Relaxed crystal structures

InF3 (Cmcm), relaxed in r2SCAN:
{"group": "Cmcm", "cell": {"a": 7.947, "b": 13.573, "c": 7.976}, "sites": [["In", "4a", 0, 0, 0], ["In", "8d", 0.25, 0.25, 0], ["F", "4c", 0, 0.0435, 0.25], ["F", "8f", 0, 0.2808, 0.0534], ["F", "8g", 0.2082, 0.7157, 0.25], ["F", "16h", 0.183, 0.105, 0.5491]]}

InBr3 (Fddd), relaxed in r2SCAN:
{"group": "Fddd", "origin": 2, "cell": {"a": 7.924, "b": 11.176, "c": 23.556}, "sites": [["In", "16g", 0.125, 0.125, 0.7086], ["Br", "16e", 0.8582, 0.125, 0.125], ["Br", "32h", 0.6261, 0.3664, 0.0368]]}

TlBr3 (Cccm), relaxed in r2SCAN:
{"group": "Cccm", "cell": {"a": 8.073, "b": 11.365, "c": 24.17}, "sites": [["Tl", "8k", 0.25, 0.25, 0.0833], ["Tl", "8i", 0, 0, 0.1668], ["Br", "8g", 0.2374, 0, 0.25], ["Br", "8l", 0.013, 0.258, 0], ["Br", "16m", 0.2488, 0.0063, 0.0874], ["Br", "16m", -0.0004, 0.2439, 0.1624]]}

TlCl3 (Fddd), relaxed in r2SCAN:
{"group": "Fddd", "origin": 2, "cell": {"a": 7.6, "b": 10.884, "c": 23.076}, "sites": [["Tl", "16g", 0.125, 0.125, 0.7082], ["Cl", "16e", 0.8589, 0.125, 0.125], ["Cl", "32h", 0.625, 0.3649, 0.0361]]}

InBr3 (R-3m), relaxed in r2SCAN:
{"group": "R-3m", "cell": {"a": 27.475, "c": 9.624}, "sites": [["In", "18f", 0.143, 0, 0], ["In", "18f", 0.2861, 0, 0], ["Br", "18g", 0.4246, 0, 0.5], ["Br", "18g", 0.2893, 0, 0.5], ["Br", "36i", 0.1916, -0.0459, 0.155], ["Br", "18h", 0.0506, -0.0506, 0.1614], ["Br", "18h", -0.0918, 0.0918, 0.1652]]}

InBr3 (P-3), relaxed in r2SCAN:
{"group": "P-3", "cell": {"a": 17.695, "c": 6.287}, "sites": [["In", "6g", 0.1932, -0.0509, 0.0003], ["In", "6g", 0.3777, -0.1013, 0.5019], ["In", "2d", "1/3", "2/3", 0.002], ["Br", "6g", 0.1509, 0.0495, 0.2415], ["Br", "6g", 0.0932, -0.1931, 0.2353], ["Br", "6g", 0.3355, -0.0033, 0.2418], ["Br", "6g", -0.2345, 0.1491, 0.2634], ["Br", "6g", 0.5245, -0.047, 0.2733], ["Br", "6g", 0.2807, -0.243, 0.2577], ["Br", "6g", -0.4309, 0.1885, 0.2301]]}

InBr3 (P-3), relaxed in r2SCAN:
{"group": "P-3", "cell": {"a": 17.807, "c": 6.421}, "sites": [["In", "6g", 0.1935, -0.0485, 0.0016], ["In", "6g", 0.3775, -0.0938, 0.5064], ["In", "2d", "1/3", "2/3", 0.5203], ["Br", "6g", 0.1503, 0.0499, 0.2368], ["Br", "6g", 0.0947, -0.1908, 0.2313], ["Br", "6g", 0.335, 0.0003, 0.2488], ["Br", "6g", -0.2361, 0.1443, 0.2495], ["Br", "6g", 0.522, -0.0469, 0.2686], ["Br", "6g", 0.2896, -0.2369, 0.2751], ["Br", "6g", -0.4212, 0.1903, 0.2476]]}

InCl3 (C2/m), relaxed in r2SCAN:
{"group": "C2/m", "cell": {"a": 6.483, "b": 11.216, "c": 6.528, "beta": 108.7}, "sites": [["In", "4g", 0, 0.1665, 0], ["Cl", "4i", 0.2174, 0, 0.2346], ["Cl", "8j", 0.2466, 0.1783, 0.7673]]}

InI3 (P-3), relaxed in r2SCAN:
{"group": "P-3", "cell": {"a": 19.318, "c": 7.005}, "sites": [["In", "6g", 0.1925, -0.0483, 0.0018], ["In", "6g", 0.3781, -0.0941, 0.5076], ["In", "2d", "1/3", "2/3", 0.5228], ["I", "6g", 0.1484, 0.0492, 0.2392], ["I", "6g", 0.0947, -0.1912, 0.2313], ["I", "6g", 0.3349, 0.0007, 0.2501], ["I", "6g", -0.2356, 0.145, 0.2492], ["I", "6g", 0.5225, -0.0473, 0.2676], ["I", "6g", 0.2893, -0.2371, 0.2757], ["I", "6g", -0.4228, 0.1902, 0.2456]]}

InI3 (C2/m), relaxed in r2SCAN:
{"group": "C2/m", "cell": {"a": 7.367, "b": 12.757, "c": 7.553, "beta": 108.24}, "sites": [["In", "4g", 0, 0.1667, 0], ["I", "4i", 0.2254, 0, 0.2384], ["I", "8j", 0.2491, 0.1748, 0.7633]]}

InI3 (P21/c), relaxed in r2SCAN:
{"group": "P2_1/c", "cell": {"a": 10.068, "b": 6.326, "c": 12.495, "beta": 107.65}, "sites": [["In", "4e", 0.2043, 0.9995, 0.55], ["I", "4e", 0.0004, 0.2321, 0.3807], ["I", "4e", 0.3352, 0.738, 0.4475], ["I", "4e", 0.3339, 0.2615, 0.7168]]}

InI3 (Fddd), relaxed in r2SCAN:
{"group": "Fddd", "origin": 2, "cell": {"a": 8.629, "b": 12.102, "c": 25.465}, "sites": [["In", "16g", 0.125, 0.125, 0.7087], ["I", "16e", 0.8598, 0.125, 0.125], ["I", "32h", 0.6256, 0.3678, 0.0374]]}
